Relaxed surfaces of LaAs3Li6 (P31m)

Miller indices refer to the conventional cell with roughly a = 7.6 Å, c = 7.2 Å. A slab's termination, or an adsorbate's site, needn't be the most stable one. Unless it was free, the lattice is the bulk crystal's, which may come from another functional.

A (0001) slab (24 As, 8 La and 48 Li atoms), relaxed in r2SCAN with the first 30 atoms held:
80
Lattice="7.6607 0 0 0 13.2688 0 0 0 29.901" pbc="T T F"
As 2.636 0 13.3
As 6.343 2.283 13.3
As 2.512 4.351 13.3
As 6.467 6.634 13.3
As 2.512 8.918 13.3
As 6.343 10.986 13.3
Li 5.254 0 14.259
Li 1.203 2.084 14.259
Li 5.034 4.55 14.259
Li 1.424 6.634 14.259
Li 5.034 8.719 14.259
Li 1.203 11.184 14.259
Li 3.83 2.211 14.95
Li 0 4.423 14.95
Li 0 8.846 14.95
Li 3.83 11.057 14.95
Li 2.583 0 16.025
Li 6.369 2.237 16.025
Li 2.539 4.397 16.025
Li 6.414 6.634 16.025
Li 2.539 8.872 16.025
Li 6.369 11.031 16.025
Li 0 0 16.273
Li 3.83 6.634 16.273
As 5.067 0 16.77
As 1.297 2.246 16.77
As 5.127 4.388 16.77
As 1.237 6.634 16.77
As 5.127 8.88 16.77
As 1.297 11.023 16.77
Li 0.098 8.88 8.389
Li 3.928 11.023 8.389
Li 6.265 2.34 8.921
Li 2.434 4.294 8.921
Li 7.645 0.031 9.116
Li 2.608 0.138 9.08
Li 6.438 6.496 9.08
Li 3.814 6.603 9.116
Li 2.636 8.822 9.459
As 5.202 8.893 9.5
As 1.372 11.01 9.5
Li 6.467 11.081 9.459
As 1.257 6.704 9.582
As 5.088 13.199 9.582
As 1.199 2.174 9.676
As 5.029 4.461 9.676
La 3.795 2.27 11.362
La 7.625 4.365 11.362
La 0.013 8.774 11.565
La 3.844 11.13 11.565
Li 4.606 7.981 11.842
Li 0.775 11.922 11.842
Li 6.106 0.092 11.894
Li 2.275 6.542 11.894
Li 0.788 1.351 11.991
Li 4.619 5.283 11.991
La 3.731 2.194 18.467
La 7.562 4.44 18.467
La 0.119 8.879 18.619
La 3.95 11.024 18.619
Li 6.353 0.321 18.944
Li 2.523 6.313 18.944
Li 4.755 7.642 18.92
Li 0.925 12.261 18.92
As 2.759 8.669 20.321
As 6.59 11.234 20.321
Li 1.101 2.122 20.44
Li 4.931 4.512 20.44
As 2.575 0.007 20.546
As 6.406 6.628 20.546
As 6.183 2.26 20.624
As 2.353 4.375 20.624
Li 1.143 6.835 21.239
Li 5.378 9.101 21.229
Li 1.547 10.803 21.229
Li 4.973 13.068 21.239
Li 3.904 6.641 21.405
Li 0.073 13.262 21.405
Li 3.65 2.291 21.677
Li 7.48 4.344 21.677

A (10-10) slab (12 As, 4 La and 24 Li atoms), relaxed in r2SCAN with the first 14 atoms held:
40
Lattice="7.1305 0 0 0 7.6607 0 0 0 26.8408" pbc="T T F"
Li 0.424 3.051 11.454
Li 2.746 2.627 12.188
Li 3.438 0 12.315
La 7.052 0 12.315
As 5.258 2.534 12.349
Li 4.512 5.122 12.341
As 1.787 5.149 12.386
As 1.787 1.318 14.454
Li 4.512 1.292 14.5
Li 3.438 3.83 14.526
La 7.052 3.83 14.526
As 5.258 6.364 14.492
Li 2.746 6.457 14.653
Li 0.424 6.881 15.387
Li 6.965 4.026 7.23
Li 4.128 4.961 7.647
As 1.703 5.597 7.779
As 5.028 2.519 7.882
Li 3.417 0.223 8.126
La 7.041 0.307 8.186
Li 2.526 3.142 8.574
Li 0.406 5.265 9.947
Li 5.037 3.869 10.045
As 5.256 6.481 10.006
Li 2.69 6.285 10.117
As 1.814 1.218 10.201
Li 4.48 1.338 10.186
As 1.814 5.048 16.639
Li 2.69 2.455 16.724
Li 4.48 5.168 16.655
Li 5.037 0.038 16.796
As 5.256 2.651 16.835
Li 0.406 1.434 16.894
Li 2.526 6.973 18.267
Li 3.417 4.053 18.715
La 7.041 4.137 18.655
As 5.028 6.349 18.958
As 1.703 1.767 19.062
Li 4.128 1.131 19.194
Li 6.965 0.196 19.611

A (0001) slab (12 As, 4 La and 24 Li atoms), relaxed in r2SCAN with the first 15 atoms held:
40
Lattice="7.6607 0 0 -3.8304 6.6344 0 0 0 28.8262" pbc="T T F"
As 2.636 0 12.225
As -1.318 2.283 12.225
As 2.512 4.351 12.225
Li 5.254 0 13.184
Li 1.203 2.084 13.184
Li -2.627 4.55 13.184
Li 3.83 2.211 13.876
Li 0 4.423 13.876
Li 2.583 0 14.95
Li -1.292 2.237 14.95
Li 2.539 4.397 14.95
Li 0 0 15.198
As 5.067 0 15.696
As 1.297 2.246 15.696
As -2.534 4.388 15.696
Li 2.675 0 7.805
Li -1.337 2.316 7.805
Li 2.493 4.318 7.805
Li 0 0 8.246
As 5.142 0 8.576
As 1.259 2.181 8.576
As -2.571 4.453 8.576
La 3.83 2.211 10.19
La 0 4.423 10.19
Li 6.095 0 10.881
Li 0.783 1.356 10.881
Li -3.047 5.278 10.881
La 3.83 2.211 17.394
La -0.001 4.423 17.358
Li 6.099 0.02 17.989
Li 0.796 1.34 17.987
Li 4.59 5.274 17.986
As -1.146 2.199 19.478
As 2.498 4.543 19.477
As -1.355 6.526 19.477
Li 7.659 0 20.341
Li 4.841 0.397 20.278
Li 1.751 2.242 20.276
Li 4.896 3.997 20.275
Li -0.001 4.423 20.445

A (2-1-11) slab (24 As, 8 La and 48 Li atoms), relaxed in r2SCAN with the first 29 atoms held:
80
Lattice="10.4657 0 0 2.0544 10.2621 0 0 0 29.1373" pbc="T T F"
Li 4.806 3.94 12.121
As 5.202 1.311 12.626
As 2.307 4.843 12.626
As 9.969 8.171 12.736
La 9.663 5.061 12.905
La 6.859 8.481 12.905
As 6.586 5.398 13.145
As 9.346 1.986 13.198
As 3.782 8.774 13.198
Li 2.914 0.642 13.83
Li 1.202 2.732 13.83
Li 7.02 2.861 13.939
Li 4.183 6.322 13.939
Li 11.845 9.709 13.979
Li 7.2 0.183 14.569
Li 1.593 7.024 14.569
Li 7.772 6.371 15.143
Li 5.297 4.342 15.194
Li 4.806 1.245 15.302
Li 2.164 4.469 15.302
Li 9.665 7.922 15.496
As 10.06 5.293 16.001
As 7.165 8.825 16.001
As 2.307 1.891 16.11
La 9.663 2.201 16.279
La 4.055 9.043 16.279
As 11.444 9.38 16.52
As 6.586 2.494 16.572
As 3.738 5.968 16.572
Li 10.887 8.935 7.947
Li 4.188 9.342 8.398
Li 7.929 6.548 8.528
Li 7.504 3.282 8.625
Li 4.705 6.538 8.671
As 7.827 0.705 9.227
As 2.343 7.571 9.168
As 5.04 4.121 9.491
La 4.876 1.121 9.625
La 2.004 4.505 9.603
Li 12.238 10.046 9.635
As 6.415 8.234 9.715
As 1.763 1.356 9.786
As 9.329 4.837 9.779
Li 9.781 2.338 10.184
Li 10.537 7 10.315
Li 8.824 8.908 10.319
Li 6.932 5.676 10.636
Li 4.268 9.176 10.77
Li 7.28 3.048 11.289
Li 4.409 6.45 11.269
Li 2.978 2.417 11.748
Li 7.798 0.417 11.876
Li 1.962 7.544 11.897
Li 0.616 0.603 12.004
Li 7.082 0.04 17.335
Li 7.887 4.691 17.265
Li 4.12 3.269 17.355
Li 11.807 6.842 17.357
Li 6.029 6.943 17.385
Li 1.396 4.163 17.944
Li 8.433 7.627 18.028
Li 4.541 0.09 18.12
Li 0.169 0.114 18.585
Li 2.093 1.621 18.855
Li 10.697 8.658 18.941
As 9.935 2.46 19.398
Li 9.597 5.017 19.364
As 7.163 5.853 19.448
As 4.436 9.221 19.391
La 6.732 2.761 19.505
La 4.022 5.985 19.511
As 3.817 3.099 19.953
As 8.64 9.904 19.965
As 11.569 6.511 20.071
Li 6.649 8.246 20.085
Li 4.091 0.653 20.689
Li 1.393 3.87 20.696
Li 8.755 0.696 20.776
Li 9.203 7.369 20.777
Li 2.533 8.439 20.833

A (2-1-12) slab (24 As, 8 La and 48 Li atoms), relaxed in r2SCAN with the first 40 atoms held:
80
Lattice="10.4657 0 0 0 13.2688 0 0 0 25.0955" pbc="T T F"
Li 3.485 6.634 10.43
As 10.339 0 10.654
As 10.295 4.388 10.694
As 10.295 8.88 10.694
Li 8.878 2.237 10.995
Li 8.845 6.634 11.025
Li 8.878 11.031 10.995
La 2.001 2.211 11.124
Li 7.2 4.423 11.088
Li 7.2 8.846 11.088
La 2.001 11.057 11.124
Li 5.848 2.084 11.402
Li 5.848 11.184 11.402
As 4.237 4.351 11.591
Li 5.687 6.634 11.552
As 4.237 8.918 11.591
As 4.146 0 11.676
Li 1.773 5.284 12.024
Li 1.773 7.985 12.024
Li 8.101 0 12.056
Li 0.681 0 13.039
As 7.491 2.246 13.304
As 7.535 6.634 13.263
As 7.491 11.023 13.304
Li 6.041 0 13.635
Li 6.074 4.397 13.605
Li 6.074 8.872 13.605
Li 4.396 2.211 13.698
La 9.663 4.423 13.734
La 9.663 8.846 13.734
Li 4.396 11.057 13.698
Li 3.045 4.55 14.012
Li 3.045 8.719 14.012
Li 2.883 0 14.162
As 1.433 2.283 14.201
As 1.433 10.986 14.201
As 1.342 6.634 14.286
Li 9.435 1.351 14.633
Li 9.435 11.918 14.633
Li 5.297 6.634 14.666
Li 6.633 0 7.487
Li 2.045 0 8.1
As 2.71 6.634 8.143
As 2.616 2.358 8.221
As 2.616 10.911 8.221
Li 1.466 4.489 8.443
Li 1.466 8.78 8.443
La 4.786 4.443 8.552
La 4.786 8.826 8.552
Li 10.28 2.038 8.751
Li 8.357 4.56 8.773
Li 8.357 8.709 8.773
Li 10.28 11.23 8.751
As 7.072 2.253 8.941
As 7.072 11.016 8.941
As 6.863 6.634 9.207
Li 4.63 1.316 9.308
Li 4.63 11.952 9.308
Li 8.13 0 9.44
Li 0.544 6.634 9.548
Li 8.014 6.634 15.665
Li 1.005 0 15.914
As 4.72 0 15.901
Li 1.381 4.309 16.026
As 4.64 4.357 16.036
As 4.64 8.912 16.036
Li 1.381 8.96 16.026
Li 3.328 2.149 16.116
Li 3.328 11.12 16.116
La 6.802 2.139 16.183
Li 3.337 6.634 16.205
La 6.802 11.13 16.183
As 9.029 0 16.761
As 8.964 4.392 16.77
Li 10.218 6.634 16.813
As 8.964 8.877 16.77
Li 9.963 2.231 17.406
Li 9.963 11.038 17.406
Li 6.595 5.009 17.479
Li 6.595 8.26 17.479

A (10-10) slab (24 As, 8 La and 48 Li atoms), relaxed in r2SCAN:
80
Lattice="7.1305 0 0 0 15.3214 0 0 0 28.9088" pbc="T T F"
Li 0.033 11.252 6.7
Li 4.34 12.557 7.827
Li 4.479 7.63 7.905
As 5.319 10.004 7.886
As 1.796 12.55 7.922
Li 2.74 10.164 7.996
Li 0.281 14.607 8.583
Li 6.99 8.193 8.81
Li 2.654 14.112 9.756
As 5.294 6.192 9.905
La 7.084 11.43 9.95
As 5.259 13.907 10.038
Li 4.371 0.96 10.086
Li 4.499 8.966 10.112
Li 3.343 11.577 10.117
As 1.81 1.393 10.158
La 0.002 3.778 10.218
Li 2.747 6.536 10.218
As 1.894 8.914 10.237
Li 3.493 3.675 10.387
As 5.316 2.488 12.123
La 7.104 15.138 12.104
As 1.834 4.983 12.189
Li 4.585 5.146 12.228
La 7.123 7.589 12.196
As 1.854 12.721 12.208
Li 4.627 12.655 12.219
As 5.328 10.067 12.262
Li 3.382 15.009 12.288
Li 3.507 7.855 12.416
Li 2.805 2.396 12.46
Li 2.831 10.309 12.459
Li 0.518 2.775 13.105
Li 0.493 10.64 13.083
As 1.85 1.003 14.454
Li 4.578 1.099 14.454
Li 4.771 3.758 14.454
Li 0.414 5.217 14.454
Li 2.774 6.173 14.454
As 5.3 6.337 14.454
As 1.847 8.73 14.454
Li 4.711 8.854 14.454
Li 4.943 11.411 14.454
Li 0.51 13.036 14.454
Li 2.842 13.648 14.454
As 5.331 14.003 14.454
Li 0.518 2.775 15.803
Li 0.493 10.64 15.826
Li 2.805 2.396 16.449
Li 2.831 10.309 16.45
Li 3.507 7.855 16.492
As 5.328 10.067 16.647
Li 3.382 15.009 16.621
As 1.834 4.983 16.719
Li 4.585 5.146 16.681
La 7.123 7.589 16.713
As 1.854 12.721 16.701
Li 4.627 12.655 16.69
As 5.316 2.488 16.786
La 7.104 15.138 16.805
Li 3.493 3.675 18.522
La 0.002 3.778 18.691
Li 2.747 6.536 18.691
As 1.894 8.914 18.672
Li 4.371 0.96 18.822
As 1.81 1.393 18.75
Li 4.499 8.966 18.797
Li 3.343 11.577 18.792
As 5.259 13.907 18.871
As 5.294 6.192 19.003
La 7.084 11.43 18.959
Li 2.654 14.112 19.153
Li 6.99 8.193 20.098
Li 0.281 14.607 20.325
Li 2.74 10.164 20.912
Li 4.479 7.63 21.004
As 5.319 10.004 21.023
As 1.796 12.55 20.987
Li 4.34 12.557 21.082
Li 0.033 11.252 22.209
